Relaxed point defects in CuZn2InS4 (I-42m)

Each is one defect in a periodic cell, named by the atoms that it adds and removes. Nearby atoms may have rearranged, and its site needn't be the most stable one. Unless it was free, the lattice is the bulk crystal's, which may come from another functional.

Zn in place of one Cu atom (Cu5In6S24Zn13, charge +1), loosely relaxed in r2SCAN:
48
Lattice="2.7268 -8.1803 -5.4789 2.7268 8.1803 -5.4789 8.1803 -2.7268 5.4789" pbc="T T T"
Zn 5.482 -2.743 -8.206
Zn 8.2 -0.029 -8.195
Zn 5.422 2.759 -8.194
S 4.011 -4 -6.887
S 6.887 -1.441 -6.888
S 4.015 1.44 -6.89
In 5.486 -5.422 -5.512
Cu 8.169 -2.733 -5.475
In 5.45 0 -5.476
In 10.868 0.033 -5.452
Cu 8.176 2.72 -5.479
In 5.487 5.414 -5.45
S 4.034 -6.866 -4.059
S 6.889 -4.013 -4.066
S 12.327 -4.029 -4.072
S 4.009 -1.439 -4.069
S 9.458 -1.444 -4.076
S 6.889 1.441 -4.073
S 4.007 4.005 -4.074
Zn 2.75 0.022 -2.759
Zn 10.871 2.709 -2.758
Zn 8.161 5.428 -2.754
Zn 8.183 -5.446 -2.744
Zn 5.455 -2.717 -2.742
Zn 10.884 -2.695 -2.72
Zn 8.174 0 -2.749
Zn 5.455 2.723 -2.746
S 9.599 -9.593 -1.419
S 6.737 -6.738 -1.421
S 4.17 -4.169 -1.417
S 9.619 -4.164 -1.418
S 1.308 -1.315 -1.417
S 6.74 -1.285 -1.415
S 4.172 1.281 -1.408
S 9.62 1.274 -1.412
S 6.73 4.168 -1.41
Cu 10.901 -5.441 0.001
In 8.175 -2.727 -0.013
Zn 0.008 0.007 -0.008
Cu 5.459 -0.006 0.003
Cu 10.902 -0.013 0.003
In 8.146 2.69 -0.038
S 9.616 -6.727 1.405
S 6.736 -4.164 1.404
S 4.172 -1.288 1.411
S 9.615 -1.293 1.41
S 6.738 1.283 1.414
Zn 8.214 0.027 2.717

In in place of one S atom (Cu6In7S23Zn12, charge +1), loosely relaxed in r2SCAN:
48
Lattice="2.7268 -8.1803 -5.4789 2.7268 8.1803 -5.4789 8.1803 -2.7268 5.4789" pbc="T T T"
Zn 5.509 -2.693 -8.248
Zn 8.347 -0.252 -7.851
Zn 5.194 2.889 -7.837
S 4.011 -3.89 -7.013
S 6.887 -1.568 -6.736
S 3.892 1.39 -6.743
In 5.322 -5.555 -5.676
Cu 2.74 -2.723 -5.503
Cu 8.215 -2.855 -5.383
In 5.473 -0.009 -5.424
In 10.926 0 -5.405
S 6.819 -4.111 -4.119
S 12.385 -3.937 -4.085
S 4.013 -1.463 -4.079
S 9.473 -1.456 -4.052
S 6.941 1.457 -4.095
S 4.052 4.062 -4.092
In 3.793 -7.122 -3.924
Zn 8.158 -5.444 -2.799
Zn 5.485 -2.759 -2.806
Zn 2.821 0.07 -2.799
Zn 5.516 2.768 -2.778
Zn 10.865 -2.742 -2.703
Zn 8.179 0.009 -2.741
S 9.62 -9.514 -1.468
S 1.367 -1.271 -1.473
S 4.269 1.317 -1.521
S 6.787 4.225 -1.451
S 6.788 -6.749 -1.369
S 9.59 -4.203 -1.42
S 4.179 -4.148 -1.375
S 6.736 -1.303 -1.446
S 9.636 1.312 -1.43
Cu 10.63 5.196 -0.37
Cu 5.486 0.038 -0.062
Cu 5.489 -5.442 -0.006
In 2.766 -2.671 0.024
In 8.203 -2.701 -0.038
In 8.187 2.758 -0.045
Cu 10.853 0.07 0.063
S 6.748 1.334 1.344
S 9.692 -6.75 1.437
S 6.764 -4.135 1.389
S 9.606 -1.274 1.413
S 4.17 -1.171 1.398
Zn 8.184 -5.434 2.714
Zn 5.479 -2.677 2.686
Zn 8.22 0.112 2.669

In in place of one S atom (Cu6In7S23Zn12, charge +3), relaxed in r2SCAN:
48
Lattice="2.7268 -8.1803 -5.4789 2.7268 8.1803 -5.4789 8.1803 -2.7268 5.4789" pbc="T T T"
Zn 5.455 -2.795 -8.266
Zn 8.571 -0.306 -7.872
Zn 5.129 3.171 -7.869
S 4.05 1.388 -6.963
S 3.985 -3.993 -6.895
S 6.853 -1.444 -6.918
In 5.632 -5.283 -5.655
Cu 2.756 -2.665 -5.506
Cu 2.764 2.727 -5.534
Cu 8.184 2.726 -5.458
Cu 8.155 -2.766 -5.45
In 5.477 0.02 -5.411
In 10.922 0.012 -5.423
In 5.482 5.484 -5.407
S 12.341 -4.016 -4.071
S 4.017 -1.422 -4.075
S 9.441 -1.434 -4.103
S 6.916 1.461 -4.063
S 4.032 3.993 -4.092
S 6.875 -4.006 -4.018
In 3.537 -7.31 -3.853
Zn 10.81 -2.739 -2.773
Zn 2.75 0.051 -2.784
Zn 8.223 -5.46 -2.741
Zn 5.44 -2.66 -2.721
Zn 8.184 0.008 -2.744
Zn 5.481 2.732 -2.746
S 9.616 -9.553 -1.443
S 6.772 -6.712 -1.371
S 9.619 -4.164 -1.417
S 4.192 -4.129 -1.365
S 1.354 -1.3 -1.443
S 6.755 -1.263 -1.421
S 4.199 1.266 -1.406
S 9.652 1.287 -1.448
S 6.741 4.193 -1.426
Cu 10.573 5.115 -0.375
In 8.153 2.684 -0.081
In 8.194 -2.696 -0.03
Cu 5.522 0.036 -0.011
S 9.633 -6.658 1.364
S 6.754 -4.142 1.377
S 9.664 -1.269 1.361
S 4.244 -1.248 1.385
S 6.774 1.31 1.405
Zn 8.141 -5.413 2.71
Zn 5.485 -2.753 2.715
Zn 8.238 0.009 2.667

In in place of one S atom (Cu6In7S23Zn12, charge -1), loosely relaxed in r2SCAN:
48
Lattice="2.7268 -8.1803 -5.4789 2.7268 8.1803 -5.4789 8.1803 -2.7268 5.4789" pbc="T T T"
Zn 5.555 -2.654 -8.163
Zn 8.28 -0.305 -8.22
Zn 5.236 2.784 -8.188
S 4.012 -3.872 -6.988
S 6.963 -1.567 -6.684
S 3.875 1.474 -6.676
In 5.263 -5.59 -5.568
In 5.491 0.018 -5.502
Cu 8.241 -2.863 -5.324
S 6.832 -4.116 -4.083
S 4.038 -1.423 -4.085
S 6.946 1.467 -4.101
S 4.061 4.106 -4.065
S 12.392 -3.932 -4.04
S 9.504 -1.429 -4.035
In 3.784 -7.173 -3.877
Zn 5.465 -2.775 -2.789
Zn 2.825 0.078 -2.778
Zn 5.518 2.771 -2.779
Zn 8.11 -5.476 -2.742
Zn 10.925 -2.652 -2.651
Zn 8.182 0.017 -2.742
S 1.365 -1.274 -1.471
S 6.754 -1.3 -1.451
S 4.269 1.341 -1.512
S 9.616 -9.537 -1.432
S 6.725 -6.83 -1.437
S 9.59 -4.162 -1.45
S 4.11 -4.146 -1.44
S 9.61 1.332 -1.392
S 6.797 4.195 -1.402
Cu 10.602 5.139 -0.376
Cu 5.452 -5.454 -0.095
Cu 5.504 0.064 -0.078
In 8.183 -8.13 0.048
Cu 10.917 -5.398 -0.024
In 2.804 -2.658 0.019
In 8.195 -2.707 -0.025
In 8.19 2.765 0.04
Cu 10.824 0.109 0.132
S 6.753 -4.185 1.347
S 9.561 -6.605 1.388
S 4.384 -1.343 1.369
S 6.739 1.323 1.387
S 9.57 -1.272 1.454
Zn 8.153 -5.409 2.734
Zn 5.543 -2.778 2.731
Zn 8.206 0.108 2.742

In in place of one S atom (Cu6In7S23Zn12, charge -3), loosely relaxed in r2SCAN:
48
Lattice="2.7268 -8.1803 -5.4789 2.7268 8.1803 -5.4789 8.1803 -2.7268 5.4789" pbc="T T T"
Zn 5.473 -2.675 -8.211
S 4.02 -3.929 -6.958
S 6.947 -1.571 -6.774
S 3.882 1.466 -6.749
In 5.507 0.02 -5.587
Cu 2.78 -2.685 -5.489
Cu 8.288 -2.794 -5.417
In 5.289 -5.59 -5.331
S 12.301 -4.04 -4.148
S 4.079 -1.392 -4.091
S 9.549 -1.41 -4.071
S 6.919 1.452 -4.116
S 4.025 4.087 -4.098
S 6.959 -3.993 -4.032
In 3.699 -7.237 -3.926
Zn 5.576 -8.268 -2.752
Zn 5.474 -2.76 -2.765
Zn 8.21 0.01 -2.787
Zn 2.807 0.064 -2.761
Zn 5.47 2.762 -2.796
Zn 8.118 -5.462 -2.696
Zn 2.678 -5.368 -2.726
Zn 10.955 -2.704 -2.725
S 9.586 -9.62 -1.472
S 1.309 -1.274 -1.533
S 4.236 1.343 -1.494
S 9.629 -4.156 -1.42
S 4.129 -4.069 -1.366
S 6.782 -1.28 -1.445
S 9.581 1.331 -1.423
S 6.787 4.143 -1.43
S 6.778 -6.797 -1.347
Cu 10.702 5.236 -0.286
Cu 5.432 -5.444 -0.075
Cu 5.43 -0.005 -0.102
In 8.208 -2.708 -0.016
In 2.742 -2.562 0.029
In 8.326 -8.113 0.051
Cu 10.816 0.09 0.063
In 8.068 2.639 0.1
S 6.746 -4.181 1.328
S 4.333 -1.338 1.428
S 9.58 -1.26 1.441
S 9.625 -6.569 1.458
S 6.62 1.195 1.468
Zn 8.134 -5.403 2.73
Zn 5.519 -2.792 2.725
Zn 8.181 0.055 2.798

In in place of one S atom (Cu6In7S23Zn12, charge +2, atomic moments summing to 0.6 μB), loosely relaxed in r2SCAN:
48
Lattice="2.7268 -8.1803 -5.4789 2.7268 8.1803 -5.4789 8.1803 -2.7268 5.4789" pbc="T T T"
Zn 5.481 -2.771 -8.248
Zn 8.489 -0.306 -7.864
Zn 5.132 3.063 -7.863
S 4.01 -3.954 -6.934
S 3.979 1.391 -6.865
S 6.876 -1.514 -6.831
In 5.424 -5.454 -5.557
Cu 2.755 -2.687 -5.511
Cu 8.191 -2.796 -5.425
In 5.484 0.007 -5.422
In 10.921 0.009 -5.418
S 6.859 -4.039 -4.074
S 12.357 -4.008 -4.076
S 4.017 -1.432 -4.082
S 9.464 -1.444 -4.076
S 6.922 1.463 -4.074
S 4.046 4.026 -4.103
In 3.711 -7.231 -3.937
Zn 8.191 -5.438 -2.778
Zn 5.47 -2.697 -2.772
Zn 2.796 0.071 -2.784
Zn 5.484 2.751 -2.754
Zn 10.849 -2.751 -2.749
Zn 8.184 0.012 -2.746
S 1.359 -1.275 -1.45
S 9.624 -9.534 -1.449
S 6.774 -6.728 -1.381
S 9.607 -4.177 -1.422
S 4.185 -4.143 -1.388
S 6.747 -1.274 -1.435
S 4.213 1.317 -1.446
S 9.643 1.303 -1.439
S 6.762 4.201 -1.436
Cu 10.582 5.142 -0.366
In 8.158 2.709 -0.058
Cu 5.465 -5.451 0.006
In 2.759 -2.69 0.04
In 8.202 -2.692 -0.038
Cu 5.496 0.047 -0.049
Cu 10.904 0.024 -0.004
S 9.653 -6.684 1.388
S 6.756 -4.133 1.377
S 9.634 -1.268 1.389
S 4.221 -1.223 1.383
S 6.754 1.312 1.383
Zn 8.153 -5.411 2.714
Zn 5.485 -2.726 2.715
Zn 8.237 0.071 2.684

In in place of one S atom (Cu6In7S23Zn12, charge -2, atomic moments summing to 0.6 μB), loosely relaxed in r2SCAN:
48
Lattice="2.7268 -8.1803 -5.4789 2.7268 8.1803 -5.4789 8.1803 -2.7268 5.4789" pbc="T T T"
Zn 5.515 -2.647 -8.197
Zn 8.287 -0.196 -8.226
Zn 5.318 2.787 -8.2
S 4.018 -3.895 -6.985
S 6.958 -1.566 -6.728
S 3.88 1.468 -6.708
In 5.28 -5.577 -5.454
Cu 2.753 -2.682 -5.5
In 5.499 0.017 -5.54
Cu 8.273 -2.818 -5.366
S 6.903 -4.046 -4.06
S 12.33 -3.994 -4.101
S 4.055 -1.411 -4.09
S 6.937 1.457 -4.108
S 4.046 4.101 -4.078
S 9.532 -1.413 -4.044
In 3.748 -7.201 -3.923
Zn 5.469 -2.77 -2.78
Zn 8.193 0.012 -2.752
Zn 2.816 0.068 -2.768
Zn 5.501 2.769 -2.788
Zn 8.109 -5.473 -2.728
Zn 10.944 -2.685 -2.683
S 9.592 -9.574 -1.453
S 1.337 -1.282 -1.503
S 4.255 1.343 -1.506
S 6.757 -6.813 -1.386
S 9.603 -4.164 -1.439
S 4.116 -4.105 -1.403
S 6.762 -1.292 -1.445
S 9.596 1.329 -1.399
S 6.793 4.166 -1.409
Cu 10.67 5.209 -0.323
Cu 5.442 -5.446 -0.087
Cu 5.462 0.027 -0.086
In 8.202 -2.709 -0.024
In 2.773 -2.612 0.022
In 8.249 -8.125 0.051
Cu 10.823 0.099 0.109
In 8.132 2.703 0.071
S 6.75 -4.182 1.341
S 9.587 -6.592 1.419
S 4.356 -1.349 1.4
S 6.683 1.258 1.418
S 9.572 -1.27 1.451
Zn 8.142 -5.409 2.734
Zn 5.529 -2.789 2.735
Zn 8.19 0.079 2.77

In in place of one Cu atom (Cu5In7S24Zn12, charge +2), loosely relaxed in r2SCAN:
48
Lattice="2.7268 -8.1803 -5.4789 2.7268 8.1803 -5.4789 8.1803 -2.7268 5.4789" pbc="T T T"
Zn 5.511 -2.783 -8.167
Zn 8.245 -0.063 -8.15
Zn 5.39 2.795 -8.147
S 4.009 -3.995 -6.87
S 6.887 -1.439 -6.883
S 4.015 1.433 -6.885
In 5.549 -5.372 -5.534
Cu 2.727 -2.699 -5.476
Cu 8.165 -2.732 -5.477
In 13.63 -2.727 -5.477
In 5.461 0.006 -5.469
Cu 8.173 2.719 -5.479
In 10.823 0.079 -5.413
In 5.525 5.365 -5.413
S 4.02 -1.439 -4.079
S 9.445 -1.446 -4.081
S 6.898 1.442 -4.076
S 3.995 3.989 -4.078
S 4.119 -6.787 -3.984
S 12.225 -4.126 -3.995
S 6.907 -3.995 -4.047
Zn 8.156 -0.01 -2.751
Zn 2.805 0.062 -2.805
Zn 5.457 2.712 -2.763
Zn 10.838 2.663 -2.798
Zn 8.121 5.383 -2.797
Zn 8.193 -5.434 -2.738
Zn 5.458 -2.7 -2.742
Zn 10.827 -2.665 -2.673
S 9.515 -9.509 -1.501
S 1.393 -1.393 -1.497
S 6.736 -6.718 -1.424
S 4.187 -4.168 -1.422
S 9.612 -4.164 -1.397
S 6.739 -1.284 -1.409
S 4.189 1.285 -1.404
S 9.618 1.258 -1.417
S 6.709 4.17 -1.417
In 8.088 2.638 -0.09
In 8.166 -2.72 -0.009
Cu 5.465 -0.009 -0.001
Cu 10.899 -0.022 -0.004
S 9.632 -6.722 1.398
S 6.735 -4.172 1.396
S 4.178 -1.284 1.402
S 9.617 -1.293 1.404
S 6.721 1.279 1.418
Zn 8.256 0.077 2.671

In in place of one Zn atom (Cu6In7S24Zn11, charge +1), relaxed in r2SCAN:
48
Lattice="2.7268 -8.1803 -5.4789 2.7268 8.1803 -5.4789 8.1803 -2.7268 5.4789" pbc="T T T"
Zn 5.452 -2.724 -8.226
Zn 8.219 -0.026 -8.199
In 5.45 2.723 -8.216
S 4.018 -4.012 -6.897
S 6.896 -1.444 -6.897
S 3.942 1.351 -6.81
In 5.511 -5.424 -5.541
Cu 2.742 -2.71 -5.508
Cu 8.18 -2.737 -5.48
In 10.852 -0.041 -5.532
In 5.487 -0.059 -5.428
Cu 8.206 2.705 -5.442
In 5.421 5.504 -5.419
S 4.081 -6.961 -4.163
S 6.897 -4.017 -4.069
S 12.344 -4.018 -4.076
S 4.003 -1.463 -4.058
S 9.458 -1.445 -4.068
S 6.896 1.436 -4.069
S 4.012 4.009 -4.066
Zn 10.862 -2.786 -2.771
Zn 5.503 -2.688 -2.758
Zn 8.187 -5.457 -2.75
Zn 2.734 0.009 -2.743
Zn 8.189 0.007 -2.736
Zn 5.465 2.732 -2.742
Zn 10.859 2.759 -2.71
S 9.621 -9.616 -1.42
S 6.727 -6.727 -1.422
S 9.598 -4.174 -1.405
S 1.296 -1.293 -1.423
S 6.756 -1.276 -1.406
S 4.189 1.276 -1.426
S 9.621 1.287 -1.404
S 6.745 4.166 -1.414
S 4.231 -4.092 -1.325
In 8.182 -2.717 0.005
Cu 5.465 0.004 0.002
Cu 10.881 0.012 0.032
In 8.17 2.723 -0.003
Cu 10.879 5.42 -0.037
S 9.539 -6.679 1.327
S 6.74 -4.154 1.409
S 4.19 -1.276 1.414
S 9.616 -1.292 1.421
S 6.742 1.288 1.409
Zn 5.457 -2.73 2.74
Zn 8.182 0.007 2.731

In in place of one Zn atom (Cu6In7S24Zn11, charge -1), loosely relaxed in r2SCAN:
48
Lattice="2.7268 -8.1803 -5.4789 2.7268 8.1803 -5.4789 8.1803 -2.7268 5.4789" pbc="T T T"
Zn 5.433 -2.73 -8.245
Zn 8.173 -0.089 -8.226
In 5.484 2.372 -7.762
S 6.802 -1.432 -6.912
S 4.036 -3.974 -6.84
In 5.303 0.27 -5.734
In 5.513 -5.468 -5.559
Cu 8.117 -2.73 -5.568
In 10.883 0.014 -5.426
Cu 2.744 -2.752 -5.344
S 4.147 -6.973 -4.199
S 6.899 -4.038 -4.107
S 12.337 -4.019 -4.124
S 9.391 -1.467 -4.137
S 4.105 -1.363 -4.104
S 6.918 1.476 -4.13
S 4.059 4.067 -4.109
Zn 10.694 -2.971 -2.867
Zn 8.04 -5.589 -2.79
Zn 5.555 -2.611 -2.798
Zn 8.191 0.049 -2.794
Zn 5.511 2.738 -2.805
Zn 2.807 0.03 -2.749
S 9.534 -4.5 -1.468
S 9.606 1.381 -1.46
S 6.755 4.211 -1.476
S 9.584 -9.594 -1.36
S 6.659 -6.806 -1.387
S 4.357 -3.972 -1.355
S 1.345 -1.27 -1.43
S 6.911 -1.296 -1.414
S 4.283 1.288 -1.438
S 11.152 -1.714 -1.031
In 8.606 -2.624 -0.11
Cu 5.546 -0.062 -0.052
In 2.796 -2.652 -0.007
In 8.131 2.739 -0.045
Cu 5.54 -5.353 0.058
Cu 10.753 0.191 0.139
S 6.94 -4.051 1.339
S 4.244 -1.269 1.419
S 6.74 1.27 1.376
S 9.67 -6.841 1.517
S 9.582 -1.161 1.667
Zn 8.232 -5.402 2.697
Zn 5.562 -2.744 2.677
Zn 8.103 0.086 2.866
Cu 8.192 -2.732 5.437

In in place of one Zn atom (Cu6In7S24Zn11, charge -2, atomic moments summing to 0.7 μB), relaxed in r2SCAN:
48
Lattice="2.7268 -8.1803 -5.4789 2.7268 8.1803 -5.4789 8.1803 -2.7268 5.4789" pbc="T T T"
Zn 8.136 -0.096 -8.255
Zn 5.464 -2.75 -8.245
In 5.244 2.377 -7.775
S 6.853 -1.489 -6.939
S 4.04 -3.963 -6.841
In 5.356 0.312 -5.7
In 5.491 -5.485 -5.559
Cu 8.137 -2.748 -5.557
Cu 2.746 -2.671 -5.409
In 10.846 0.057 -5.45
S 4.116 -6.948 -4.182
S 9.412 -1.464 -4.152
S 6.881 -4.037 -4.127
S 12.353 -4.023 -4.107
S 4.094 -1.372 -4.087
S 4.105 4.034 -4.09
S 7.055 1.51 -4.022
Zn 10.692 -2.968 -2.869
Zn 8.003 -5.618 -2.843
Zn 5.529 -2.629 -2.788
Zn 5.569 2.722 -2.777
Zn 2.81 0.026 -2.747
Zn 8.266 0.036 -2.743
S 9.491 -4.527 -1.548
S 6.799 4.214 -1.452
S 6.62 -6.804 -1.426
S 4.348 -4.036 -1.37
S 1.35 -1.279 -1.413
S 6.913 -1.309 -1.424
S 4.289 1.29 -1.433
S 9.673 1.382 -1.411
S 9.571 -9.581 -1.342
S 10.994 -1.788 -0.965
In 8.64 -2.62 -0.13
Cu 5.546 -0.078 -0.065
In 2.817 -2.697 -0.032
In 8.17 2.732 -0.037
Cu 5.58 -5.334 0.076
Cu 10.799 0.15 0.182
S 6.951 -4.002 1.332
S 9.6 -6.706 1.38
S 4.233 -1.271 1.402
S 6.748 1.255 1.35
S 9.572 -1.149 1.721
Zn 8.219 -5.377 2.685
Zn 5.564 -2.717 2.677
Zn 8.091 0.104 2.888
Cu 8.194 -2.728 5.445

One Cu vacancy (Cu15In16S64Zn32, charge -1), relaxed in r2SCAN:
127
Lattice="10.9071 10.9071 0 -10.9071 10.9071 0 0 10.9071 10.9578" pbc="T T T"
Cu 0 5.432 0.002
In 2.732 8.17 0.002
Cu -5.468 10.901 0
Cu 0.003 10.902 0
Cu 5.472 10.903 -0.001
In -8.224 13.584 0.032
In -2.729 13.633 0
Cu 0.003 16.373 0
Cu 5.456 16.357 0.003
In -2.677 19.129 0.031
S -1.29 4.15 1.408
S -4.168 6.744 1.416
S 1.284 6.742 1.409
S -6.756 9.618 1.407
S -1.294 9.621 1.404
S 4.166 9.624 1.403
S -9.651 12.164 1.403
S -4.171 12.199 1.407
S 1.287 12.202 1.41
S 6.756 12.198 1.412
S -6.749 15.07 1.388
S -1.29 15.08 1.403
S 4.165 15.076 1.411
S -4.159 17.66 1.391
S 1.29 17.664 1.412
S -1.251 20.563 1.392
Zn -2.718 5.438 2.724
Zn -5.47 8.188 2.729
Zn -0.004 8.18 2.74
Zn -8.207 10.94 2.716
Zn -2.734 10.91 2.738
Zn 2.728 10.908 2.739
Zn -10.874 13.603 2.721
Zn -5.468 13.643 2.731
Zn -0.006 13.641 2.74
Zn 5.467 13.628 2.726
Zn -8.175 16.349 2.729
Zn -2.732 16.376 2.73
Zn 2.72 16.374 2.728
Zn -5.44 19.087 2.728
Zn -0.031 19.12 2.715
Zn -2.693 21.78 2.717
S -1.438 6.884 4.065
S -4.018 9.465 4.063
S 1.437 9.471 4.065
S -6.886 12.347 4.072
S -1.436 12.342 4.069
S 4.023 12.347 4.065
S -9.463 14.925 4.071
S -4.017 14.928 4.059
S 1.442 14.927 4.063
S 6.896 14.92 4.067
S -6.884 17.795 4.06
S -1.436 17.798 4.071
S 4.017 17.798 4.072
S -4.015 20.374 4.07
S 1.447 20.371 4.07
S -1.439 23.254 4.075
Cu -2.724 8.174 5.475
In -5.452 10.907 5.477
In 0.001 10.902 5.494
Cu -8.175 13.631 5.482
Cu -2.727 13.634 5.474
Cu 2.728 13.628 5.476
In -10.9 16.356 5.478
In -5.452 16.357 5.476
In -0.004 16.356 5.477
In 5.457 16.354 5.479
Cu -8.174 19.08 5.473
Cu -2.727 19.08 5.483
Cu 2.729 19.084 5.482
In -5.452 21.805 5.477
In 0.003 21.807 5.461
Cu -2.723 24.536 5.483
S -1.446 9.466 6.885
S -4.02 12.352 6.88
S 1.441 12.353 6.883
S -6.889 14.93 6.895
S -1.444 14.93 6.887
S 4.009 14.926 6.891
S -9.466 17.801 6.882
S -4.023 17.799 6.891
S 1.437 17.799 6.889
S 6.891 17.804 6.887
S -6.893 20.377 6.886
S -1.44 20.383 6.891
S 4.017 20.379 6.895
S -4.023 23.26 6.889
S 1.434 23.254 6.886
S -1.442 25.838 6.894
Zn -2.699 10.943 8.236
Zn -5.442 13.642 8.223
Zn -0.032 13.607 8.237
Zn 5.435 13.628 8.228
Zn -8.175 16.375 8.224
Zn -2.738 16.352 8.225
Zn 2.714 16.351 8.23
Zn 8.186 16.379 8.23
Zn -10.873 19.121 8.237
Zn -5.469 19.083 8.223
Zn -0.005 19.085 8.216
Zn 5.467 19.099 8.229
Zn -8.213 21.784 8.242
Zn -2.735 21.817 8.217
Zn 2.726 21.819 8.218
Zn 0 24.547 8.215
S 1.292 15.058 9.549
S -1.287 17.645 9.549
S 4.168 17.649 9.541
S 1.292 20.522 9.55
S 6.76 20.524 9.548
S -6.754 23.104 9.546
S -1.288 23.105 9.547
S 4.171 23.103 9.547
S -4.164 25.979 9.542
S -1.286 28.572 9.544
S -1.255 12.163 9.551
S -4.156 15.065 9.568
S -6.747 17.656 9.564
S -4.167 20.524 9.551
S -9.653 20.559 9.564
S 1.291 25.983 9.551
In -2.68 13.582 10.925
In -8.225 19.127 10.925
In -2.73 19.078 10.953
In 2.733 24.54 10.954
Cu -5.45 27.264 10.953
